Relaxed structures from a DFT study of an ordered monolayer of the carboxylic acid C13H26O2 (R-COOH → RCOO* + ½ H2, R = dodecyl) on bare Co(0001)

They can include metastable forms, forms that only their symmetry keeps from distorting, and reference structures, such as a clean host or a free molecule. Many lattices were held, and may come from another functional. Learned potentials proposed many of the starting structures, and made any amorphous part.

A slab (26 C, 28 Co, 50 H and 4 O atoms, net moment 45.8 μB), relaxed in rev-vdW-DF2 with the first 14 atoms held:
108
Lattice="-8.6217 -2.1333 0 0 -4.2666 0 0 0 42" pbc="T T F"
Co -6.158 -4.978 1
Co -3.695 -4.978 1
Co -7.39 -2.844 1
Co -4.927 -2.844 1
Co -2.463 -2.844 1
Co 0 -2.844 1
Co -1.232 -0.711 1
Co -7.39 -5.689 3.001
Co -6.158 -3.556 3.001
Co -3.695 -3.555 3.001
Co -1.232 -3.555 3.001
Co -4.927 -1.422 3.001
Co -2.463 -1.422 3.001
Co 0 -1.422 3.001
Co -6.178 -4.983 5.002
Co -3.661 -4.965 5.031
Co -4.921 -2.851 4.995
Co -2.467 -2.826 5.034
Co -8.603 -4.967 5.062
Co -7.413 -2.835 5.056
Co -1.226 -0.73 5.057
Co -6.154 -3.561 6.914
Co -1.241 -3.553 6.918
Co -4.935 -1.425 6.862
Co -7.35 -5.701 7.033
Co -3.727 -3.539 6.967
Co -2.487 -1.402 7.072
Co -0.005 -1.441 7.076
O -4.273 -3.784 8.835
O -7.235 -5.646 9.011
O -0.056 -1.774 9.024
O -2.818 -1.236 9.04
C -3.72 -4.736 9.505
C -8.095 -4.895 9.589
H -4.979 -1.563 10.745
H -0.8 -3.82 10.78
C -4.27 -4.99 10.883
C -8.574 -5.264 10.978
H -4.868 -4.113 11.184
H -7.118 -2.541 11.402
H -0.383 -2.229 11.44
H -2.604 -1.905 11.568
C -7.579 -5.945 11.917
C -3.241 -1.088 11.948
H -2.576 -4.49 12.133
H -6.76 -5.243 12.155
H -0.398 -0.755 12.995
H -4.551 -2.397 13.053
C -8.248 -2.129 13.22
C -3.919 -1.509 13.25
H -4.614 -4.977 13.579
H -0.172 -3.404 13.66
H -6.69 -3.511 13.832
H -2.22 -2.585 14.042
C -7.283 -2.683 14.27
C -2.948 -1.823 14.384
H -6.553 -1.897 14.542
H -2.356 -0.919 14.627
H -0.043 -1.878 15.28
H -4.24 -3.232 15.388
C -7.984 -3.178 15.538
C -3.651 -2.33 15.641
H -0.011 -0.237 15.931
H -4.387 -1.573 15.979
H -6.342 -4.405 16.239
H -1.944 -3.387 16.439
C -7.025 -3.629 16.641
C -2.698 -2.654 16.788
H -6.38 -2.779 16.934
H -2.131 -1.745 17.067
H -8.342 -5.058 17.597
H -3.972 -4.122 17.734
C -7.734 -4.178 17.88
C -3.407 -3.213 18.019
H -8.455 -3.422 18.252
H -4.165 -2.484 18.368
H -6.043 -5.297 18.639
H -1.693 -4.262 18.817
C -6.783 -4.562 19.015
C -2.461 -3.545 19.171
H -6.199 -3.673 19.32
H -1.907 -2.633 19.468
H -8.061 -6.048 19.935
H -3.721 -5.044 20.089
C -7.496 -5.145 20.235
C -3.172 -4.131 20.389
H -8.256 -4.42 20.591
H -3.945 -3.416 20.737
H -5.798 -1.953 21.039
H -1.46 -0.908 21.2
C -6.56 -5.496 21.391
C -2.232 -4.459 21.547
H -5.999 -4.593 21.699
H -1.683 -3.545 21.845
H -7.848 -2.714 22.286
H -3.497 -1.687 22.459
C -7.29 -1.814 22.601
C -2.949 -0.776 22.764
H -8.054 -5.357 22.943
H -3.721 -4.327 23.105
H -5.601 -2.898 23.458
H -1.239 -1.83 23.619
C -6.366 -2.165 23.766
C -2.011 -1.104 23.925
H -5.838 -5.54 24.141
H -1.491 -4.467 24.285
H -6.928 -2.602 24.607
H -2.559 -1.538 24.777

A slab (26 C, 28 Co, 50 H and 4 O atoms, net moment 45.9 μB), relaxed in rev-vdW-DF2 with the first 14 atoms held:
108
Lattice="-8.6217 -2.1333 0 0 -4.2666 0 0 0 42" pbc="T T F"
Co -6.158 -4.978 1
Co -3.695 -4.978 1
Co -7.39 -2.844 1
Co -4.927 -2.844 1
Co -2.463 -2.844 1
Co 0 -2.844 1
Co -1.232 -0.711 1
Co -7.39 -5.689 3.001
Co -6.158 -3.556 3.001
Co -3.695 -3.555 3.001
Co -1.232 -3.555 3.001
Co -4.927 -1.422 3.001
Co -2.463 -1.422 3.001
Co 0 -1.422 3.001
Co -8.619 -4.961 5.028
Co -6.144 -4.986 5.008
Co -7.411 -2.847 5.013
Co -4.901 -2.835 5.036
Co -2.483 -2.832 5.043
Co -1.228 -0.731 5.047
Co -3.683 -4.968 5.06
Co -7.401 -5.695 6.928
Co -6.174 -3.555 6.875
Co -1.229 -3.569 6.903
Co -3.711 -3.549 7.047
Co -4.97 -1.42 6.992
Co -2.443 -1.409 7.03
Co -8.592 -3.567 7.051
O -5.608 -1.858 8.837
O -4.097 -3.529 8.996
O -0.002 -1.739 9.042
O -2.222 -1.323 8.966
C -5.035 -2.823 9.478
C -1.165 -1.713 9.571
H -6.35 -3.978 10.598
C -5.602 -3.194 10.828
H -2.033 -3.154 10.772
C -1.416 -2.252 10.957
H -6.163 -2.332 11.225
H -3.965 -4.493 11.339
H -8.198 -5.452 11.354
H -2.099 -1.542 11.458
C -4.576 -3.715 11.833
C -0.25 -2.608 11.868
H -8.272 -3.843 12.1
H -3.887 -2.897 12.106
H -5.836 -5.151 12.852
H -1.391 -4.127 12.894
C -5.21 -4.274 13.105
C -0.806 -3.224 13.156
H -5.904 -3.524 13.534
H -1.54 -2.519 13.596
H -3.467 -1.127 13.74
H -7.665 -2.167 13.813
C -8.406 -5.723 14.228
C -4.186 -4.668 14.171
H -7.835 -4.822 14.523
H -3.587 -3.779 14.45
H -5.393 -1.909 15.146
H -1.007 -0.844 15.16
C -4.82 -5.27 15.424
C -0.446 -4.205 15.461
H -5.566 -4.557 15.83
H -1.206 -3.499 15.851
H -3.068 -2.065 16.128
H -7.333 -3.135 16.202
C -3.821 -1.356 16.526
C -8.096 -2.428 16.585
H -3.258 -4.716 16.82
H -7.541 -5.789 16.894
H -5.043 -2.876 17.463
H -0.716 -1.818 17.493
C -4.489 -1.965 17.76
C -0.165 -0.908 17.802
H -5.254 -5.527 18.141
H -0.935 -4.47 18.175
H -2.753 -3.017 18.518
H -7.059 -4.094 18.573
C -7.83 -3.388 18.942
C -3.52 -2.309 18.891
H -2.969 -1.399 19.195
H -7.281 -2.478 19.251
H -4.767 -3.824 19.806
H -0.457 -2.774 19.848
C -4.217 -2.913 20.111
C -8.531 -3.995 20.156
H -4.989 -2.205 20.473
H -0.683 -1.156 20.518
H -2.505 -3.972 20.909
H -6.818 -5.053 20.951
C -7.584 -4.336 21.307
C -3.272 -3.254 21.263
H -7.029 -3.427 21.607
H -2.717 -2.346 21.566
H -4.552 -4.742 22.164
H -0.236 -3.692 22.215
C -8.299 -4.923 22.524
C -3.993 -3.841 22.477
H -4.755 -3.119 22.826
H -0.44 -2.069 22.875
H -2.298 -0.66 23.322
H -6.597 -1.736 23.362
C -3.06 -4.193 23.635
C -7.359 -5.27 23.677
H -6.827 -4.376 24.042
H -2.527 -3.301 24.004
H -7.908 -5.705 24.528
H -3.614 -4.628 24.481

A slab (26 C, 28 Co, 50 H and 4 O atoms, net moment 45.8 μB), relaxed in rev-vdW-DF2 with the first 14 atoms held:
108
Lattice="-8.6217 -2.1333 0 0 -4.2666 0 0 0 42" pbc="T T F"
Co -6.158 -4.978 1
Co -3.695 -4.978 1
Co -7.39 -2.844 1
Co -4.927 -2.844 1
Co -2.463 -2.844 1
Co 0 -2.844 1
Co -1.232 -0.711 1
Co -7.39 -5.689 3.001
Co -6.158 -3.556 3.001
Co -3.695 -3.555 3.001
Co -1.232 -3.555 3.001
Co -4.927 -1.422 3.001
Co -2.463 -1.422 3.001
Co 0 -1.422 3.001
Co -6.152 -4.961 5.013
Co -3.67 -4.965 5.046
Co -4.916 -2.86 5.048
Co -0.015 -2.855 5.008
Co -7.37 -2.843 5.005
Co -1.254 -0.698 5.034
Co -2.467 -2.841 5.09
Co -7.372 -5.681 6.91
Co -8.603 -3.547 6.875
Co -4.925 -1.42 6.901
Co -6.19 -3.548 7.011
Co -1.171 -3.546 7.026
Co -2.447 -1.416 7.048
Co -3.721 -3.555 7.07
O -0.691 -3.196 8.942
O -3.995 -3.578 9.041
O -6.256 -3.535 8.966
O -2.141 -1.463 8.972
C -1.249 -2.194 9.519
C -5.136 -3.581 9.596
H -0.043 -0.918 10.601
C -0.762 -1.718 10.865
C -5.236 -3.678 11.101
H -5.56 -4.716 11.323
H -1.611 -1.205 11.348
H -7.851 -5.299 11.355
H -6.079 -3.038 11.416
H -3.14 -3.971 11.518
H -3.682 -2.3 11.705
C -0.11 -2.697 11.833
C -3.975 -3.35 11.89
H -0.809 -3.511 12.078
H -7.63 -3.283 12.872
C -8.329 -4.103 13.119
C -4.209 -3.584 13.383
H -4.531 -4.634 13.537
H -0.606 -1.474 13.537
H -5.063 -2.96 13.716
H -6.791 -5.46 13.825
H -2.152 -3.928 13.97
C -7.713 -4.979 14.208
H -2.685 -2.249 14.157
C -3.01 -3.301 14.284
H -8.406 -5.804 14.455
H -6.677 -3.385 15.241
C -7.39 -4.194 15.48
H -8.312 -3.687 15.829
C -3.322 -3.566 15.757
H -3.678 -4.611 15.87
H -4.171 -2.925 16.067
H -5.898 -5.539 16.288
H -1.296 -3.977 16.399
C -6.831 -5.041 16.622
H -1.79 -2.289 16.604
C -2.146 -3.334 16.703
H -7.541 -5.855 16.858
H -5.824 -3.431 17.66
C -6.547 -4.235 17.889
H -7.478 -3.722 18.204
C -2.498 -3.615 18.163
H -2.868 -4.656 18.256
H -3.345 -2.967 18.464
H -5.086 -1.313 18.746
H -0.488 -4.054 18.836
H -0.967 -2.364 19.049
C -6.021 -5.072 19.055
C -1.337 -3.406 19.133
H -6.742 -5.878 19.283
H -5.035 -3.45 20.093
C -5.759 -4.255 20.32
H -6.696 -3.743 20.618
C -1.713 -3.696 20.585
H -2.083 -4.738 20.666
H -2.566 -3.051 20.876
H -4.309 -1.328 21.206
H -8.332 -6.265 21.284
C -5.245 -5.08 21.499
H -0.201 -2.446 21.505
C -0.567 -3.491 21.575
H -5.971 -1.613 21.733
H -4.256 -3.453 22.513
C -4.987 -4.244 22.753
C -0.958 -3.797 23.02
H -5.919 -3.717 23.031
H -1.32 -0.574 23.082
H -1.818 -3.162 23.308
H -3.558 -1.329 23.701
H -7.575 -2.102 23.755
C -4.487 -5.053 23.949
C -8.433 -5.724 24.008
H -8.077 -4.68 23.991
H -5.231 -1.532 24.27
H -4.271 -4.401 24.811
H -0.115 -3.825 25.04

A slab (13 C, 16 Co, 25 H and 2 O atoms, net moment 26.6 μB), relaxed in rev-vdW-DF2 with the first 8 atoms held:
56
Lattice="-4.9267 0 0 0 -4.2666 0 0 0 42" pbc="T T F"
Co -2.463 -2.844 1
Co 0 -2.844 1
Co -3.695 -0.711 1
Co -1.232 -0.711 1
Co -3.695 -3.555 3.001
Co -1.232 -3.555 3.001
Co -2.463 -1.422 3.001
Co 0 -1.422 3.001
Co -2.448 -2.851 5.015
Co -3.705 -0.718 5.02
Co -1.21 -0.696 5.049
Co -0.017 -2.828 5.057
Co -3.695 -3.561 6.91
Co -2.457 -1.421 6.912
Co -1.262 -3.552 7.034
Co -4.892 -1.423 7.053
O -1.347 -3.356 8.984
O -4.766 -1.672 9.019
C -0.572 -2.547 9.598
C -0.475 -2.685 11.1
H -2.21 -3.954 11.216
H -4.631 -3.461 11.274
H -0.078 -1.745 11.519
H -2.513 -2.276 11.689
C -1.782 -3.102 11.774
C -1.588 -3.487 13.24
H -3.347 -0.469 13.341
H -0.852 -0.045 13.302
H -1.141 -2.639 13.798
C -2.88 -3.92 13.929
H -3.603 -3.082 13.917
H -1.949 -0.966 15.374
C -2.673 -0.129 15.367
H -4.438 -1.375 15.462
H -2.202 -3.583 15.957
H -4.681 -3.997 16.067
C -3.961 -0.572 16.059
H -3.018 -1.906 17.478
C -3.741 -1.068 17.487
H -0.57 -2.329 17.601
H -3.264 -0.264 18.083
C -0.095 -1.518 18.19
H -0.821 -0.683 18.198
H -4.055 -2.835 19.608
C -4.784 -2.003 19.62
H -1.599 -3.279 19.771
H -4.305 -1.19 20.201
C -1.125 -2.455 20.342
H -1.86 -1.629 20.347
H -0.122 -3.736 21.762
C -0.866 -2.92 21.775
H -2.602 -4.227 21.962
H -0.4 -2.093 22.344
C -2.126 -3.389 22.499
H -2.868 -2.577 22.569
H -1.903 -3.73 23.522

A slab (13 C, 16 Co, 25 H and 2 O atoms, net moment 26.8 μB), relaxed in rev-vdW-DF2 with the first 8 atoms held:
56
Lattice="2.4633 4.2666 0 -4.9267 0 0 0 0 42" pbc="T T F"
Co -2.463 1.422 1
Co 0 1.422 1
Co -1.232 3.555 1
Co 1.232 3.555 1
Co -3.695 0.711 3.001
Co -1.232 0.711 3.001
Co -2.463 2.844 3.001
Co 0 2.844 3.001
Co -2.453 1.434 5.048
Co -0.012 1.414 5.03
Co -1.237 3.549 5.025
Co 1.248 3.559 5.042
Co -3.712 0.708 6.915
Co 0.001 2.827 6.927
Co -1.257 0.696 7.028
Co -2.451 2.855 7.044
O -1.825 0.558 8.919
O -2.405 2.737 9.02
C -2.269 1.582 9.545
H -3.831 1.498 10.947
C -2.728 1.4 10.974
H -0.209 3.517 10.962
C -2.336 0.074 11.616
H -2.371 2.264 11.563
H 1.23 4.262 11.656
C -0.465 4.184 13.015
H -1.57 4.254 12.953
H -0.383 2.022 13.055
H -2.612 0.765 13.654
C -0.085 2.872 13.698
H 1.018 2.81 13.786
H -1.818 2.768 14.99
H -0.629 0.545 15.126
C -0.715 2.706 15.081
H -0.421 3.558 15.724
C -0.341 1.397 15.772
H 0.761 1.338 15.874
H -2.089 1.295 17.042
C -0.988 1.235 17.146
H 1.559 3.34 17.21
H -0.703 2.09 17.789
C 1.843 4.198 17.85
H -1.983 4.139 17.961
H 0.084 4.107 19.106
C 1.185 4.051 19.222
H -3.655 1.89 19.322
H -1.001 0.65 19.853
C 1.55 2.759 19.948
H -2.276 2.703 20.065
H -0.21 2.674 21.197
C 0.889 2.631 21.321
H -3.924 0.458 21.468
H 1.157 3.508 21.937
C -3.654 1.35 22.057
H -2.567 1.309 22.236
H -4.158 1.274 23.033

A slab (13 C, 16 Co, 25 H and 2 O atoms, net moment 26.9 μB), relaxed in rev-vdW-DF2 with the first 8 atoms held:
56
Lattice="2.4633 4.2666 0 -4.9267 0 0 0 0 42" pbc="T T F"
Co -2.463 1.422 1
Co 0 1.422 1
Co -1.232 3.555 1
Co 1.232 3.555 1
Co -3.695 0.711 3.001
Co -1.232 0.711 3.001
Co -2.463 2.844 3.001
Co 0 2.844 3.001
Co -2.465 1.438 5.05
Co 0.005 1.407 5.029
Co -1.241 3.561 5.036
Co 1.241 3.554 5.029
Co 0.003 2.805 6.915
Co -3.668 0.708 7.006
Co -1.237 0.697 6.965
Co -2.465 2.875 7.03
O -2.509 0.5 8.729
O -2.397 2.73 9.047
C -2.278 1.543 9.473
H -0.674 1.356 10.805
H 0.595 3.422 10.829
C -1.78 1.304 10.875
H -2.084 2.162 11.499
C 0.274 4.239 11.499
H -0.829 4.18 11.553
H 1.985 4.125 12.815
H 0.796 1.898 12.926
C 0.881 4.061 12.89
H -1.884 0.64 13.539
C 0.502 2.749 13.572
H -0.6 2.688 13.666
H -2.686 2.642 14.855
H -3.877 0.422 15.009
C 1.139 2.583 14.951
H 0.85 3.438 15.593
C -4.162 1.278 15.65
H -0.337 1.221 15.755
H -2.411 1.18 16.918
C -3.513 1.122 17.024
H -1.137 3.228 17.099
H 1.131 1.982 17.663
C -1.418 4.089 17.735
H -2.519 4.033 17.846
H 0.338 3.998 18.994
C -0.762 3.946 19.108
H -0.853 1.786 19.213
H -3.502 0.547 19.737
C -1.133 2.657 19.837
H -2.233 2.604 19.949
H 0.621 2.567 21.094
C -0.478 2.529 21.212
H -0.601 0.357 21.366
H -0.745 3.408 21.825
C -0.871 1.252 21.95
H -1.958 1.216 22.125
H -0.372 1.179 22.929

A slab (13 C, 20 Co, 25 H and 2 O atoms, net moment 32.9 μB), relaxed in rev-vdW-DF2 with the first 10 atoms held:
60
Lattice="-6.1583 -2.1333 0 0 -4.2666 0 0 0 42" pbc="T T F"
Co -3.695 -4.978 1
Co -4.927 -2.844 1
Co -2.463 -2.844 1
Co 0 -2.844 1
Co -1.232 -0.711 1
Co -4.927 -5.689 3.001
Co -3.695 -3.555 3.001
Co -1.232 -3.555 3.001
Co -2.463 -1.422 3.001
Co 0 -1.422 3.001
Co -3.681 -4.99 5.031
Co -4.928 -2.851 5.007
Co -0.014 -2.856 5.035
Co -2.44 -2.834 5.069
Co -1.252 -0.7 5.058
Co -4.935 -5.697 6.934
Co -6.145 -3.56 6.932
Co -3.719 -3.567 6.922
Co -1.205 -3.561 7.065
Co -2.496 -1.43 7.057
O -1.211 -3.416 9.028
O -2.707 -1.72 9.001
C -2.028 -2.622 9.608
H -3.842 -4.261 10.751
H -4.43 -2.605 10.976
C -2.271 -2.802 11.085
C -3.69 -3.34 11.344
H -1.517 -3.5 11.482
H -2.144 -1.828 11.592
H -5.495 -5.081 12.529
C -3.921 -3.629 12.827
H -6.075 -3.432 12.799
C -5.317 -4.169 13.132
H -3.165 -4.359 13.181
H -3.746 -2.708 13.417
H -0.951 -3.803 14.326
C -5.529 -4.486 14.613
H -1.526 -2.155 14.608
H -4.768 -5.222 14.941
C -0.764 -2.893 14.929
H -5.344 -3.574 15.214
H -2.553 -4.664 16.123
C -0.967 -3.218 16.409
H -3.122 -3.015 16.412
H -0.206 -3.957 16.729
C -2.361 -3.756 16.729
H -0.777 -2.309 17.013
H -4.15 -5.524 17.937
C -2.558 -4.082 18.209
H -4.712 -3.873 18.223
H -1.798 -4.825 18.524
C -3.951 -4.615 18.539
H -2.36 -3.175 18.813
H -5.76 -2.113 19.76
C -4.144 -4.938 20.021
H -0.156 -2.589 20.075
C -5.543 -5.466 20.337
H -3.386 -1.415 20.331
H -3.943 -4.031 20.621
H -5.658 -5.707 21.405

A slab (13 C, 20 Co, 25 H and 2 O atoms, net moment 32.9 μB), relaxed in rev-vdW-DF2 with the first 10 atoms held:
60
Lattice="-6.1583 -2.1333 0 0 -4.2666 0 0 0 42" pbc="T T F"
Co -3.695 -4.978 1
Co -4.927 -2.844 1
Co -2.463 -2.844 1
Co 0 -2.844 1
Co -1.232 -0.711 1
Co -4.927 -5.689 3.001
Co -3.695 -3.555 3.001
Co -1.232 -3.555 3.001
Co -2.463 -1.422 3.001
Co 0 -1.422 3.001
Co -3.692 -4.982 5.006
Co -4.938 -2.857 5.028
Co -2.447 -2.853 5.033
Co -0.023 -2.834 5.056
Co -1.211 -0.697 5.068
Co -4.896 -5.689 6.914
Co -3.693 -3.558 6.935
Co -2.472 -1.424 6.933
Co -6.131 -3.554 7.041
Co -1.26 -3.556 7.072
O -1.199 -3.685 9.044
O -5.903 -3.279 8.974
C -0.338 -0.191 9.587
H -4.004 -1.806 10.62
C -6.113 -6.346 11.029
H -4.442 -3.455 11.059
H -0.194 -3.164 11.266
C -4.641 -2.398 11.307
H -0.607 -0.571 11.67
H -2.13 -1.958 12.338
H -2.647 -3.57 12.834
C -4.243 -2.114 12.753
H -4.399 -5.309 12.982
C -2.793 -2.492 13.046
H -4.912 -2.669 13.44
H -0.242 -2.061 14.067
C -2.362 -2.192 14.48
H -0.78 -3.667 14.567
H -2.498 -1.112 14.688
C -0.916 -2.587 14.773
H -3.034 -2.719 15.185
H -4.521 -4.28 15.809
C -0.486 -2.284 16.207
H -5.059 -5.889 16.296
H -0.624 -1.204 16.412
C -5.199 -4.811 16.507
H -1.161 -2.809 16.91
H -2.657 -4.362 17.586
C -4.785 -4.515 17.947
H -3.193 -1.713 18.045
H -4.928 -3.436 18.155
C -3.344 -4.904 18.266
H -5.467 -5.045 18.64
H -0.804 -4.464 19.363
C -2.95 -4.623 19.716
H -3.112 -3.551 19.933
H -1.332 -1.814 19.87
C -1.503 -0.736 20.025
H -3.633 -5.174 20.39
H -1.23 -0.498 21.065

A slab (13 C, 20 Co, 25 H and 2 O atoms, net moment 32.9 μB), relaxed in rev-vdW-DF2 with the first 10 atoms held:
60
Lattice="-6.1583 -2.1333 0 0 -4.2666 0 0 0 42" pbc="T T F"
Co -3.695 -4.978 1
Co -4.927 -2.844 1
Co -2.463 -2.844 1
Co 0 -2.844 1
Co -1.232 -0.711 1
Co -4.927 -5.689 3.001
Co -3.695 -3.555 3.001
Co -1.232 -3.555 3.001
Co -2.463 -1.422 3.001
Co 0 -1.422 3.001
Co -6.145 -4.987 5.03
Co -2.477 -2.857 5.031
Co -1.229 -0.716 5.007
Co -3.717 -4.966 5.055
Co -4.903 -2.833 5.066
Co -1.234 -3.563 6.934
Co -2.435 -1.421 6.917
Co -0.013 -1.426 6.931
Co -4.956 -5.691 7.05
Co -3.667 -3.552 7.06
O -4.975 -5.845 9.007
O -3.47 -3.264 9.01
C -4.108 -2.315 9.588
H -2.804 -1.365 10.894
C -3.722 -1.977 11.009
H -5.196 -4.683 11.141
H -3.414 -2.902 11.524
H -0.279 -0.436 11.562
C -4.772 -5.461 11.797
C -5.894 -2.053 12.379
H -4.27 -4.937 12.63
H -1.246 -2.652 12.563
H -5.452 -2.848 13.008
C -0.716 -3.368 13.218
H -2.263 -4.879 13.286
H -0.148 -2.748 13.939
C -1.728 -4.213 13.988
H -3.303 -2.731 14.083
H -1.188 -0.62 14.681
C -2.739 -3.384 14.778
H -4.26 -4.917 14.921
H -2.198 -2.696 15.456
C -3.722 -4.223 15.594
H -5.277 -2.721 15.674
H -3.16 -4.868 16.295
C -4.736 -3.388 16.374
H -0.146 -2.739 16.453
H -4.2 -2.715 17.07
C -5.745 -4.227 17.157
H -1.103 -0.557 17.306
H -5.204 -4.917 17.83
H -2.134 -2.75 18.008
C -0.573 -1.262 17.976
C -1.596 -2.11 18.732
H -0.013 -0.633 18.694
H -3.158 -4.857 18.893
H -1.063 -2.804 19.405
C -2.605 -1.293 19.538
H -3.342 -1.944 20.035
H -2.104 -4.964 20.319
